Relaxed structures from a DFT study of an adlayer of Cp on Al-terminated θ-CuAl2(001)

They can include metastable forms and reference structures, such as a clean host or a free molecule. Learned potentials proposed many of the starting structures, and made any amorphous part.

A slab (Al80C50Cu30H50), relaxed in rev-vdW-DF2 with the first 60 atoms held:
210
Lattice="13.5152 0 0 0 13.5152 0 0 0 25" pbc="T T F"
Al 2.275 0.068 6
Al 5.474 0.428 6
Al 13.447 2.275 6
Al 3.131 2.635 6
Al 7.681 2.771 6
Al 10.88 3.131 6
Al 5.338 4.978 6
Al 8.537 5.338 6
Al 13.087 5.474 6
Al 2.771 5.834 6
Al 10.744 7.681 6
Al 0.428 8.041 6
Al 4.978 8.177 6
Al 8.177 8.537 6
Al 2.635 10.384 6
Al 5.834 10.744 6
Al 10.384 10.88 6
Al 0.068 11.24 6
Al 8.041 13.087 6
Al 11.24 13.447 6
Cu 0 0 7.218
Cu 9.461 1.352 7.218
Cu 5.406 2.703 7.218
Cu 1.352 4.055 7.218
Cu 10.812 5.406 7.218
Cu 6.758 6.758 7.218
Cu 2.703 8.109 7.218
Cu 12.164 9.461 7.218
Cu 8.109 10.812 7.218
Cu 4.055 12.164 7.218
Al 3.987 0.924 8.435
Al 7.186 1.284 8.435
Al 11.736 1.419 8.435
Al 1.419 1.779 8.435
Al 9.393 3.627 8.435
Al 12.591 3.987 8.435
Al 3.627 4.122 8.435
Al 6.826 4.482 8.435
Al 1.284 6.33 8.435
Al 4.482 6.69 8.435
Al 9.033 6.826 8.435
Al 12.232 7.186 8.435
Al 6.69 9.033 8.435
Al 9.889 9.393 8.435
Al 0.924 9.529 8.435
Al 4.122 9.889 8.435
Al 12.096 11.736 8.435
Al 1.779 12.096 8.435
Al 6.33 12.232 8.435
Al 9.529 12.591 8.435
Cu 0 0 9.653
Cu 9.461 1.352 9.653
Cu 5.406 2.703 9.653
Cu 1.352 4.055 9.653
Cu 10.812 5.406 9.653
Cu 6.758 6.758 9.653
Cu 2.703 8.109 9.653
Cu 12.164 9.461 9.653
Cu 8.109 10.812 9.653
Cu 4.055 12.164 9.653
Al 5.497 0.413 10.8
Al 13.416 2.275 10.829
Al 10.903 3.116 10.8
Al 5.307 4.978 10.829
Al 2.794 5.819 10.8
Al 10.713 7.681 10.829
Al 8.2 8.522 10.8
Al 2.604 10.384 10.829
Al 0.091 11.225 10.799
Al 8.01 13.087 10.829
Al 3.157 2.618 10.866
Al 7.686 2.688 10.899
Al 8.563 5.321 10.866
Al 13.092 5.391 10.899
Al 0.454 8.024 10.866
Al 4.983 8.094 10.899
Al 5.86 10.727 10.866
Al 10.389 10.797 10.899
Al 11.267 13.43 10.866
Al 2.28 13.5 10.899
Cu 9.53 1.314 12.145
Cu 5.369 2.673 12.117
Cu 1.421 4.016 12.145
Cu 10.775 5.375 12.117
Cu 6.827 6.72 12.145
Cu 2.666 8.078 12.117
Cu 12.233 9.422 12.145
Cu 8.072 10.782 12.117
Cu 4.124 12.126 12.144
Cu 13.478 13.484 12.117
Al 1.546 1.706 12.938
Al 6.952 4.41 12.937
Al 12.359 7.112 12.938
Al 4.249 9.816 12.938
Al 9.655 12.518 12.937
Al 4.509 0.703 13.337
Al 7.292 1.254 13.326
Al 9.915 3.406 13.337
Al 12.698 3.955 13.325
Al 1.807 6.109 13.337
Al 4.589 6.659 13.326
Al 7.211 8.813 13.337
Al 9.995 9.363 13.325
Al 12.619 11.515 13.337
Al 1.886 12.065 13.326
Al 11.811 1.283 13.558
Al 3.703 3.987 13.559
Al 9.108 6.691 13.557
Al 1 9.392 13.559
Al 6.406 12.096 13.557
C 2.331 1.053 14.666
C 7.736 3.758 14.666
C 13.143 6.459 14.666
C 5.034 9.164 14.666
C 10.44 11.866 14.666
C 7.187 2.413 15.13
C 12.594 5.114 15.129
C 4.484 7.819 15.129
C 9.891 10.521 15.129
C 1.782 13.223 15.129
C 3.771 1.032 15.194
H 6.099 2.373 15.246
C 9.176 3.737 15.194
H 11.505 5.074 15.245
C 1.067 6.437 15.195
H 3.396 7.779 15.245
C 6.473 9.142 15.194
H 8.802 10.481 15.246
C 11.88 11.844 15.194
H 0.694 13.183 15.246
H 1.839 1.837 15.278
H 7.244 4.542 15.278
H 12.65 7.243 15.279
H 4.541 9.948 15.278
H 9.948 12.65 15.278
H 4.205 2.016 15.396
H 9.611 4.721 15.396
H 1.502 7.422 15.397
H 6.908 10.126 15.397
H 12.314 12.828 15.396
H 11.107 2.411 15.469
H 2.998 5.113 15.469
H 8.403 7.818 15.467
H 0.295 10.519 15.469
H 5.699 13.222 15.467
C 11.65 1.488 15.714
H 0.203 2.367 15.674
C 3.543 4.191 15.715
H 5.609 5.075 15.675
C 8.949 6.897 15.713
H 11.015 7.781 15.67
C 0.84 9.598 15.715
H 2.907 10.48 15.674
C 6.246 12.301 15.713
H 8.311 13.189 15.668
C 13.017 1.716 16.187
C 4.91 4.422 16.188
C 10.316 7.128 16.184
C 2.207 9.828 16.187
C 7.613 12.535 16.183
C 7.962 2.105 16.321
C 13.369 4.804 16.32
C 5.259 7.51 16.32
C 10.666 10.212 16.32
C 2.558 12.915 16.32
C 3.687 0.164 16.362
C 9.092 2.869 16.362
C 0.983 5.569 16.362
C 6.389 8.274 16.362
C 11.796 10.977 16.361
H 9.993 0.387 16.826
C 11.035 0.69 16.784
H 1.889 3.086 16.827
C 2.929 3.392 16.785
H 7.297 5.792 16.828
C 8.337 6.098 16.784
H 12.701 8.493 16.828
C 0.226 8.799 16.785
H 4.596 11.195 16.831
C 5.636 11.503 16.785
H 7.66 1.383 17.078
H 13.067 4.081 17.076
H 4.957 6.787 17.077
H 10.363 9.49 17.078
H 2.255 12.192 17.077
H 4.418 0.16 17.167
H 9.823 2.865 17.167
H 1.714 5.564 17.167
H 7.12 8.269 17.167
H 12.527 10.972 17.167
C 13.218 1.054 17.372
C 5.112 3.761 17.372
C 10.521 6.467 17.369
C 2.409 9.167 17.372
C 7.819 11.876 17.369
C 11.974 0.43 17.748
C 3.869 3.134 17.75
C 9.278 5.84 17.748
C 1.166 8.541 17.75
C 6.578 11.248 17.749
H 0.635 1.011 17.936
H 6.044 3.721 17.937
H 11.453 6.427 17.932
H 3.341 9.127 17.937
H 8.752 11.838 17.932
H 3.708 2.549 18.655
H 9.119 5.255 18.653
H 1.005 7.956 18.655
H 6.42 10.664 18.656
H 11.812 13.36 18.654

A slab (Al80C50Cu30H50), relaxed in rev-vdW-DF2 with the first 60 atoms held:
210
Lattice="13.5152 0 0 0 13.5152 0 0 0 25" pbc="T T F"
Al 2.275 0.068 6
Al 5.474 0.428 6
Al 13.447 2.275 6
Al 3.131 2.635 6
Al 7.681 2.771 6
Al 10.88 3.131 6
Al 5.338 4.978 6
Al 8.537 5.338 6
Al 13.087 5.474 6
Al 2.771 5.834 6
Al 10.744 7.681 6
Al 0.428 8.041 6
Al 4.978 8.177 6
Al 8.177 8.537 6
Al 2.635 10.384 6
Al 5.834 10.744 6
Al 10.384 10.88 6
Al 0.068 11.24 6
Al 8.041 13.087 6
Al 11.24 13.447 6
Cu 0 0 7.218
Cu 9.461 1.352 7.218
Cu 5.406 2.703 7.218
Cu 1.352 4.055 7.218
Cu 10.812 5.406 7.218
Cu 6.758 6.758 7.218
Cu 2.703 8.109 7.218
Cu 12.164 9.461 7.218
Cu 8.109 10.812 7.218
Cu 4.055 12.164 7.218
Al 3.987 0.924 8.435
Al 7.186 1.284 8.435
Al 11.736 1.419 8.435
Al 1.419 1.779 8.435
Al 9.393 3.627 8.435
Al 12.591 3.987 8.435
Al 3.627 4.122 8.435
Al 6.826 4.482 8.435
Al 1.284 6.33 8.435
Al 4.482 6.69 8.435
Al 9.033 6.826 8.435
Al 12.232 7.186 8.435
Al 6.69 9.033 8.435
Al 9.889 9.393 8.435
Al 0.924 9.529 8.435
Al 4.122 9.889 8.435
Al 12.096 11.736 8.435
Al 1.779 12.096 8.435
Al 6.33 12.232 8.435
Al 9.529 12.591 8.435
Cu 0 0 9.653
Cu 9.461 1.352 9.653
Cu 5.406 2.703 9.653
Cu 1.352 4.055 9.653
Cu 10.812 5.406 9.653
Cu 6.758 6.758 9.653
Cu 2.703 8.109 9.653
Cu 12.164 9.461 9.653
Cu 8.109 10.812 9.653
Cu 4.055 12.164 9.653
Al 0.403 7.972 10.701
Al 2.268 0.114 10.806
Al 13.449 2.318 10.841
Al 7.674 2.793 10.794
Al 10.919 3.117 10.814
Al 2.852 5.797 10.827
Al 10.698 7.71 10.77
Al 4.963 8.173 10.822
Al 5.816 10.767 10.788
Al 0.134 11.239 10.82
Al 5.484 0.41 10.934
Al 3.129 2.715 10.885
Al 5.369 4.973 10.857
Al 8.514 5.375 10.852
Al 13.04 5.423 10.869
Al 8.203 8.54 10.888
Al 2.633 10.367 10.908
Al 10.348 10.88 10.887
Al 8.004 13.095 10.935
Al 11.224 13.508 10.905
Cu 9.414 1.386 12.111
Cu 1.309 4.114 12.106
Cu 10.815 5.455 12.093
Cu 6.721 6.78 12.1
Cu 2.796 8.06 12.101
Cu 12.156 9.513 12.081
Cu 13.51 0.129 12.156
Cu 5.44 2.754 12.214
Cu 8.117 10.834 12.199
Cu 3.897 12.194 12.21
Al 12.076 11.794 12.941
Al 3.787 1.087 13.003
Al 9.333 3.75 12.966
Al 1.179 6.389 12.951
Al 12.175 7.285 13.037
Al 6.457 9.048 12.97
Al 0.857 9.163 13.093
Al 9.62 12.656 13.247
Al 11.7 1.513 13.326
Al 8.994 6.738 13.273
Al 3.553 4.102 13.39
Al 6.736 4.673 13.393
Al 4.534 6.714 13.432
Al 9.918 9.33 13.356
Al 3.842 9.946 13.421
Al 6.038 11.64 13.385
Al 7.403 1.889 13.486
Al 1.214 2.097 13.456
Al 12.532 4.182 13.465
Al 1.806 12.912 13.637
H 6.688 13.383 14.941
H 10.207 2.024 14.989
H 11.685 5.779 15
C 1.313 9.752 14.98
H 0.59 10.592 14.988
H 2.326 4.882 15.133
H 3.691 8.009 15.059
H 8.756 0.021 15.177
C 10.713 1.077 15.239
C 8.264 6.379 15.213
H 10.006 10.798 15.155
C 6.296 12.392 15.231
H 4.932 2.201 15.334
H 7.499 3.094 15.301
H 0.394 3.445 15.267
C 2.589 3.826 15.315
H 6.061 5.952 15.305
H 8.024 7.454 15.277
C 2.687 10.214 15.34
H 2.979 11.267 15.257
C 9.836 13.395 15.344
H 0.679 0.496 15.356
C 7.06 5.512 15.402
C 10.105 9.731 15.416
H 12.341 9.668 15.364
C 7.189 2.055 15.54
C 1.367 2.966 15.45
C 12.385 5.052 15.453
C 4.518 7.421 15.479
H 6.144 9.015 15.549
H 12.627 11.944 15.556
C 1.107 13.031 15.632
H 4.189 13.044 15.632
H 0.72 6.35 15.671
H 8.193 11.339 15.816
C 11.44 9.371 15.883
C 5.783 1.974 15.973
H 0.06 8.19 15.99
C 5.637 8.184 16.04
C 0.985 8.753 15.97
C 5.04 12.467 15.974
C 0.024 5.657 16.136
C 7.18 11.598 16.082
C 0.044 12.123 16.092
C 9.195 5.947 16.224
H 10.836 3.668 16.348
C 11.536 1.06 16.409
H 10.184 6.37 16.371
C 3.342 3.601 16.52
C 11.765 4.212 16.484
C 9.206 9.237 16.462
H 8.127 9.341 16.463
C 3.018 9.559 16.546
H 12.278 1.818 16.641
C 7.309 4.736 16.559
H 3.18 5.967 16.571
C 4.086 6.558 16.577
C 10.187 12.758 16.57
C 7.954 1.638 16.732
C 1.456 2.368 16.736
H 4.295 4.068 16.749
H 2.915 0.203 16.832
H 9.031 1.711 16.842
C 2.029 13.099 16.782
C 1.997 8.656 16.905
H 6.588 4.073 17.037
C 8.621 4.958 17.013
H 9.709 11.881 17.001
C 11.341 8.687 17.073
H 3.934 9.72 17.105
H 0.69 1.755 17.203
C 6.505 11.236 17.216
C 5.173 11.783 17.152
C 11.218 13.471 17.194
C 5.738 1.491 17.252
C 5.904 7.726 17.308
C 0.346 11.657 17.345
C 2.663 2.723 17.354
C 0.101 5.179 17.416
C 9.95 8.62 17.436
C 12.506 4.279 17.634
C 4.933 6.72 17.646
C 7.083 1.294 17.726
H 12.161 8.261 17.652
H 4.842 1.262 17.823
H 2.01 8 17.773
C 1.579 12.268 17.772
H 9.095 4.451 17.852
H 13.262 10.953 17.922
H 4.412 11.689 17.925
H 6.717 8.059 17.953
H 6.897 10.628 18.031
H 0.881 5.407 18.143
H 11.699 13.195 18.13
H 2.994 2.382 18.334
H 9.556 8.123 18.323
H 12.302 3.744 18.563
H 4.872 6.195 18.6
H 7.357 0.945 18.722
H 2.07 12.084 18.728

A slab (Al80C50Cu30H50), relaxed in rev-vdW-DF2 with the first 60 atoms held:
210
Lattice="13.5152 0 0 0 13.5152 0 0 0 25" pbc="T T F"
Al 2.275 0.068 6
Al 5.474 0.428 6
Al 13.447 2.275 6
Al 3.131 2.635 6
Al 7.681 2.771 6
Al 10.88 3.131 6
Al 5.338 4.978 6
Al 8.537 5.338 6
Al 13.087 5.474 6
Al 2.771 5.834 6
Al 10.744 7.681 6
Al 0.428 8.041 6
Al 4.978 8.177 6
Al 8.177 8.537 6
Al 2.635 10.384 6
Al 5.834 10.744 6
Al 10.384 10.88 6
Al 0.068 11.24 6
Al 8.041 13.087 6
Al 11.24 13.447 6
Cu 0 0 7.218
Cu 9.461 1.352 7.218
Cu 5.406 2.703 7.218
Cu 1.352 4.055 7.218
Cu 10.812 5.406 7.218
Cu 6.758 6.758 7.218
Cu 2.703 8.109 7.218
Cu 12.164 9.461 7.218
Cu 8.109 10.812 7.218
Cu 4.055 12.164 7.218
Al 3.987 0.924 8.435
Al 7.186 1.284 8.435
Al 11.736 1.419 8.435
Al 1.419 1.779 8.435
Al 9.393 3.627 8.435
Al 12.591 3.987 8.435
Al 3.627 4.122 8.435
Al 6.826 4.482 8.435
Al 1.284 6.33 8.435
Al 4.482 6.69 8.435
Al 9.033 6.826 8.435
Al 12.232 7.186 8.435
Al 6.69 9.033 8.435
Al 9.889 9.393 8.435
Al 0.924 9.529 8.435
Al 4.122 9.889 8.435
Al 12.096 11.736 8.435
Al 1.779 12.096 8.435
Al 6.33 12.232 8.435
Al 9.529 12.591 8.435
Cu 0 0 9.653
Cu 9.461 1.352 9.653
Cu 5.406 2.703 9.653
Cu 1.352 4.055 9.653
Cu 10.812 5.406 9.653
Cu 6.758 6.758 9.653
Cu 2.703 8.109 9.653
Cu 12.164 9.461 9.653
Cu 8.109 10.812 9.653
Cu 4.055 12.164 9.653
Al 5.49 0.435 10.749
Al 2.599 10.357 10.688
Al 13.476 2.261 10.805
Al 10.942 3.12 10.806
Al 5.322 4.989 10.838
Al 2.801 5.818 10.817
Al 10.707 7.689 10.829
Al 8.192 8.536 10.817
Al 0.058 11.224 10.762
Al 8.008 13.099 10.823
Al 2.295 0.099 10.872
Al 7.716 2.731 10.887
Al 8.563 5.352 10.883
Al 13.085 5.402 10.919
Al 0.429 8.006 10.86
Al 4.985 8.118 10.902
Al 5.869 10.738 10.887
Al 10.382 10.801 10.913
Al 11.282 13.433 10.878
Al 3.155 2.641 10.958
Cu 5.42 2.693 12.101
Cu 10.771 5.388 12.126
Cu 2.647 8.091 12.096
Cu 12.224 9.443 12.148
Cu 8.076 10.8 12.131
Cu 4.164 12.168 12.12
Cu 13.509 13.504 12.137
Cu 9.595 1.341 12.153
Cu 1.42 4.051 12.165
Cu 6.814 6.752 12.167
Al 1.804 11.716 12.824
Al 4.169 9.866 12.927
Al 6.955 4.443 12.973
Al 12.306 7.149 12.969
Al 9.654 12.545 12.952
Al 4.819 0.653 13.345
Al 7.418 1.324 13.344
Al 1.156 1.906 13.28
Al 1.749 6.17 13.338
Al 4.556 6.767 13.337
Al 9.937 3.428 13.36
Al 12.699 4.017 13.396
Al 3.734 4.09 13.448
Al 7.195 8.845 13.365
Al 9.999 9.389 13.363
Al 12.647 11.528 13.37
Al 11.873 1.327 13.628
Al 9.097 6.733 13.592
Al 0.969 9.3 13.585
H 2.388 0.19 13.664
Al 6.57 12.15 13.66
C 2.381 0.839 14.584
C 7.723 3.779 14.713
C 13.1 6.527 14.705
C 4.901 9.251 14.688
C 10.406 11.905 14.693
H 4.133 2.213 14.937
C 3.778 1.176 15.039
C 12.537 5.168 15.138
C 9.878 10.54 15.143
C 7.21 2.406 15.15
C 9.174 3.77 15.208
C 1.039 6.451 15.204
C 4.359 7.918 15.178
C 6.346 9.233 15.191
C 11.856 11.884 15.205
H 6.125 2.368 15.31
H 2.96 5.153 15.343
H 11.45 5.169 15.279
H 12.624 7.309 15.332
H 3.272 7.852 15.281
H 4.389 10.03 15.297
H 8.79 10.496 15.285
H 9.894 12.693 15.292
H 7.222 4.534 15.352
H 9.591 4.76 15.421
H 1.475 7.426 15.444
H 6.797 10.213 15.389
H 0.058 10.365 15.4
H 12.283 12.87 15.416
H 11.273 2.495 15.545
H 8.406 7.906 15.518
H 2.613 11.057 15.509
C 3.561 4.269 15.61
H 5.584 5.253 15.594
H 0.9 13.001 15.584
H 6.267 13.472 15.643
C 1.818 0.063 15.664
C 0.848 9.651 15.679
C 11.77 1.538 15.776
C 8.902 6.954 15.755
H 11.011 7.748 15.827
H 0.364 2.353 15.892
C 6.436 12.406 15.852
C 4.902 4.582 16.111
C 2.096 10.307 16.104
C 8.024 2.08 16.319
C 13.308 4.852 16.343
C 10.26 7.115 16.288
C 10.666 10.236 16.338
H 4.316 11.765 16.336
C 3.855 0.718 16.395
C 13.108 1.743 16.355
C 9.128 2.877 16.363
C 0.94 5.579 16.378
C 5.148 7.617 16.356
C 6.288 8.372 16.364
C 11.788 11.004 16.378
H 8.622 12.57 16.468
C 5.36 11.758 16.618
H 1.947 3.082 16.675
C 2.96 3.469 16.677
C 7.638 12.164 16.669
C 2.682 0.046 16.752
H 10.026 0.464 16.766
C 11.067 0.76 16.811
H 7.16 5.906 16.78
C 8.215 6.154 16.78
C 0.472 8.829 16.839
H 13.067 8.258 16.935
H 4.704 0.889 17.052
H 7.767 1.314 17.052
H 12.989 4.138 17.103
H 4.856 6.904 17.125
H 7.042 8.36 17.147
H 10.375 9.505 17.093
H 9.873 2.872 17.154
H 1.679 5.558 17.176
H 12.533 10.991 17.172
C 5.101 3.975 17.324
C 2.458 9.846 17.341
C 10.387 6.413 17.459
C 13.187 1.122 17.575
C 3.878 3.303 17.686
C 5.891 11.149 17.726
H 2.497 13.059 17.7
C 9.105 5.828 17.77
C 1.442 8.93 17.8
C 7.311 11.398 17.756
C 11.913 0.509 17.856
H 6.016 4 17.917
H 3.355 10.116 17.893
H 11.293 6.319 18.057
H 0.542 1.103 18.229
H 5.348 10.56 18.464
H 8.002 11.047 18.522
H 3.714 2.752 18.613
H 8.886 5.224 18.651
H 1.443 8.418 18.762
H 11.671 13.452 18.752

A slab (Al80C50Cu30H50), relaxed in rev-vdW-DF2 with the first 60 atoms held:
210
Lattice="13.5152 0 0 0 13.5152 0 0 0 25" pbc="T T F"
Al 2.275 0.068 6
Al 5.474 0.428 6
Al 13.447 2.275 6
Al 3.131 2.635 6
Al 7.681 2.771 6
Al 10.88 3.131 6
Al 5.338 4.978 6
Al 8.537 5.338 6
Al 13.087 5.474 6
Al 2.771 5.834 6
Al 10.744 7.681 6
Al 0.428 8.041 6
Al 4.978 8.177 6
Al 8.177 8.537 6
Al 2.635 10.384 6
Al 5.834 10.744 6
Al 10.384 10.88 6
Al 0.068 11.24 6
Al 8.041 13.087 6
Al 11.24 13.447 6
Cu 0 0 7.218
Cu 9.461 1.352 7.218
Cu 5.406 2.703 7.218
Cu 1.352 4.055 7.218
Cu 10.812 5.406 7.218
Cu 6.758 6.758 7.218
Cu 2.703 8.109 7.218
Cu 12.164 9.461 7.218
Cu 8.109 10.812 7.218
Cu 4.055 12.164 7.218
Al 3.987 0.924 8.435
Al 7.186 1.284 8.435
Al 11.736 1.419 8.435
Al 1.419 1.779 8.435
Al 9.393 3.627 8.435
Al 12.591 3.987 8.435
Al 3.627 4.122 8.435
Al 6.826 4.482 8.435
Al 1.284 6.33 8.435
Al 4.482 6.69 8.435
Al 9.033 6.826 8.435
Al 12.232 7.186 8.435
Al 6.69 9.033 8.435
Al 9.889 9.393 8.435
Al 0.924 9.529 8.435
Al 4.122 9.889 8.435
Al 12.096 11.736 8.435
Al 1.779 12.096 8.435
Al 6.33 12.232 8.435
Al 9.529 12.591 8.435
Cu 0 0 9.653
Cu 9.461 1.352 9.653
Cu 5.406 2.703 9.653
Cu 1.352 4.055 9.653
Cu 10.812 5.406 9.653
Cu 6.758 6.758 9.653
Cu 2.703 8.109 9.653
Cu 12.164 9.461 9.653
Cu 8.109 10.812 9.653
Cu 4.055 12.164 9.653
Al 2.28 0.115 10.787
Al 13.436 2.296 10.844
Al 7.655 2.787 10.789
Al 10.915 3.107 10.845
Al 8.494 5.382 10.841
Al 2.818 5.807 10.832
Al 10.693 7.705 10.751
Al 0.425 8.045 10.805
Al 2.568 10.41 10.809
Al 5.824 10.734 10.786
Al 0.088 11.256 10.836
Al 5.507 0.432 10.906
Al 3.124 2.712 10.893
Al 5.338 4.981 10.863
Al 13.041 5.44 10.864
Al 4.942 8.131 10.87
Al 8.202 8.523 10.862
Al 10.386 10.864 10.916
Al 8.014 13.091 10.925
Al 11.228 13.494 10.905
Cu 9.389 1.381 12.114
Cu 1.272 4.068 12.106
Cu 10.766 5.412 12.091
Cu 6.693 6.765 12.114
Cu 2.685 8.109 12.127
Cu 12.217 9.487 12.133
Cu 4.012 12.189 12.128
Cu 0.036 0.071 12.156
Cu 5.402 2.771 12.225
Cu 8.176 10.819 12.173
Al 9.208 3.737 12.926
Al 3.793 1.04 12.973
Al 1.179 6.3 13.007
Al 12.148 7.206 12.992
Al 6.641 9.023 13.024
Al 4.148 9.888 12.994
Al 12.087 11.782 13.001
Al 11.701 1.401 13.317
Al 9.957 9.237 13.323
Al 9.586 12.652 13.257
Al 1.248 1.971 13.381
Al 3.505 4.116 13.419
Al 12.45 4.081 13.441
Al 6.635 4.687 13.431
Al 8.952 6.673 13.352
Al 6.239 11.771 13.354
Al 7.322 1.845 13.518
Al 4.436 6.822 13.497
Al 0.796 8.934 13.496
Al 1.904 12.597 13.484
H 10.233 10.859 14.913
H 10.318 1.981 15.032
H 11.758 5.824 15.002
H 5.407 13.313 15.008
H 8.616 0.182 15.11
H 1.173 0.322 15.128
H 2.108 4.784 15.099
H 3.782 11.222 15.079
C 10.682 0.965 15.22
H 0.302 3.156 15.229
H 7.897 7.519 15.248
H 3.587 8.364 15.17
H 7.179 3.13 15.264
C 2.436 3.757 15.322
H 5.936 6.026 15.278
C 8.129 6.438 15.293
C 9.913 9.876 15.306
C 5.768 12.301 15.266
C 9.663 13.395 15.262
C 1.319 2.759 15.374
C 12.071 4.857 15.437
C 6.92 5.549 15.398
H 13.48 10.038 15.408
H 7.675 10.211 15.373
C 4.29 7.573 15.493
C 0.693 9.213 15.51
C 1.485 12.836 15.496
H 4.792 1.95 15.554
C 7.063 2.068 15.579
H 10.012 3.909 15.565
C 4.695 11.359 15.651
H 12.882 12.05 15.751
H 6.139 8.831 15.853
C 8.562 9.814 15.862
C 10.975 4.088 16.043
H 12.786 7.483 15.965
C 5.71 1.862 16.133
H 2.426 10.532 16.132
C 5.459 8.074 16.228
C 0.329 12.263 16.212
H 2.698 6.165 16.269
C 0.151 8.05 16.251
C 1.841 9.645 16.327
C 11.51 0.771 16.36
H 0.492 5.498 16.417
C 8.931 6.12 16.443
C 3.664 6.627 16.428
C 10.78 9.4 16.376
H 11.861 9.41 16.359
C 6.652 12.316 16.435
H 3.479 13.47 16.391
C 3.173 3.57 16.534
C 13.074 4.953 16.5
C 9.937 12.654 16.456
C 2.506 13.013 16.546
H 12.34 1.417 16.63
C 1.462 2.089 16.628
C 7.066 4.846 16.631
H 7.508 12.963 16.552
C 7.954 1.898 16.747
H 9.028 2.058 16.74
H 9.889 6.585 16.671
H 4.056 4.14 16.806
H 9.348 11.817 16.826
C 4.949 10.872 16.905
H 0.769 1.355 17.036
H 6.329 4.16 17.047
C 8.629 9.282 17.13
C 11.06 13.179 17.089
C 8.283 5.172 17.233
C 2.592 2.562 17.299
C 11.337 3.709 17.31
C 5.536 7.448 17.444
C 0.898 7.852 17.377
C 1.941 8.849 17.428
C 6.157 11.476 17.394
C 5.809 1.56 17.464
C 10.003 9.029 17.451
H 4.331 10.169 17.454
C 0.656 12.092 17.529
C 12.643 4.248 17.594
C 4.419 6.545 17.567
C 2.009 12.547 17.733
C 7.2 1.598 17.847
H 7.783 9.095 17.787
H 10.741 3.108 17.998
H 11.517 12.785 17.994
H 4.987 1.306 18.131
H 0.737 7.07 18.119
H 8.671 4.739 18.154
H 6.319 7.575 18.191
H 2.679 8.935 18.224
H 2.951 2.197 18.259
H 0.021 11.649 18.296
H 4.202 5.926 18.439
H 10.372 8.626 18.394
H 6.605 11.291 18.37
H 13.194 4.109 18.524
H 2.545 12.518 18.683
H 7.582 1.415 18.851

A slab (Al80Cu30), relaxed in rev-vdW-DF2 with the first 60 atoms held:
110
Lattice="13.5152 0 0 0 13.5152 0 0 0 25" pbc="T T F"
Al 2.275 0.068 6
Al 5.474 0.428 6
Al 13.447 2.275 6
Al 3.131 2.635 6
Al 7.681 2.771 6
Al 10.88 3.131 6
Al 5.338 4.978 6
Al 8.537 5.338 6
Al 13.087 5.474 6
Al 2.771 5.834 6
Al 10.744 7.681 6
Al 0.428 8.041 6
Al 4.978 8.177 6
Al 8.177 8.537 6
Al 2.635 10.384 6
Al 5.834 10.744 6
Al 10.384 10.88 6
Al 0.068 11.24 6
Al 8.041 13.087 6
Al 11.24 13.447 6
Cu 0 0 7.218
Cu 9.461 1.352 7.218
Cu 5.406 2.703 7.218
Cu 1.352 4.055 7.218
Cu 10.812 5.406 7.218
Cu 6.758 6.758 7.218
Cu 2.703 8.109 7.218
Cu 12.164 9.461 7.218
Cu 8.109 10.812 7.218
Cu 4.055 12.164 7.218
Al 3.987 0.924 8.435
Al 7.186 1.284 8.435
Al 11.736 1.419 8.435
Al 1.419 1.779 8.435
Al 9.393 3.627 8.435
Al 12.591 3.987 8.435
Al 3.627 4.122 8.435
Al 6.826 4.482 8.435
Al 1.284 6.33 8.435
Al 4.482 6.69 8.435
Al 9.033 6.826 8.435
Al 12.232 7.186 8.435
Al 6.69 9.033 8.435
Al 9.889 9.393 8.435
Al 0.924 9.529 8.435
Al 4.122 9.889 8.435
Al 12.096 11.736 8.435
Al 1.779 12.096 8.435
Al 6.33 12.232 8.435
Al 9.529 12.591 8.435
Cu 0 0 9.653
Cu 9.461 1.352 9.653
Cu 5.406 2.703 9.653
Cu 1.352 4.055 9.653
Cu 10.812 5.406 9.653
Cu 6.758 6.758 9.653
Cu 2.703 8.109 9.653
Cu 12.164 9.461 9.653
Cu 8.109 10.812 9.653
Cu 4.055 12.164 9.653
Al 2.282 0.086 10.808
Al 5.492 0.421 10.809
Al 13.43 2.282 10.809
Al 3.124 2.618 10.809
Al 7.688 2.789 10.808
Al 10.899 3.124 10.809
Al 5.32 4.985 10.809
Al 8.531 5.32 10.808
Al 13.094 5.491 10.809
Al 2.789 5.828 10.809
Al 10.726 7.688 10.809
Al 0.421 8.022 10.808
Al 4.985 8.195 10.808
Al 8.195 8.53 10.808
Al 2.617 10.391 10.808
Al 5.827 10.726 10.809
Al 10.39 10.897 10.809
Al 0.086 11.233 10.808
Al 8.023 13.094 10.808
Al 11.233 13.427 10.806
Cu 13.514 -0.001 12.121
Cu 9.462 1.349 12.121
Cu 5.406 2.702 12.122
Cu 1.352 4.054 12.123
Cu 10.812 5.405 12.122
Cu 6.758 6.756 12.122
Cu 2.702 8.109 12.122
Cu 12.163 9.46 12.122
Cu 8.108 10.811 12.121
Cu 4.055 12.163 12.122
Al 3.944 0.935 13.081
Al 7.176 1.243 13.08
Al 11.748 1.461 13.079
Al 1.46 1.767 13.081
Al 9.351 3.636 13.08
Al 12.581 3.945 13.081
Al 3.639 4.166 13.081
Al 6.868 4.47 13.08
Al 1.242 6.341 13.081
Al 4.472 6.65 13.081
Al 9.045 6.868 13.08
Al 12.274 7.173 13.081
Al 6.647 9.043 13.08
Al 9.877 9.352 13.081
Al 0.935 9.571 13.08
Al 4.164 9.877 13.08
Al 12.054 11.746 13.08
Al 1.768 12.054 13.08
Al 6.342 12.275 13.081
Al 9.57 12.579 13.08
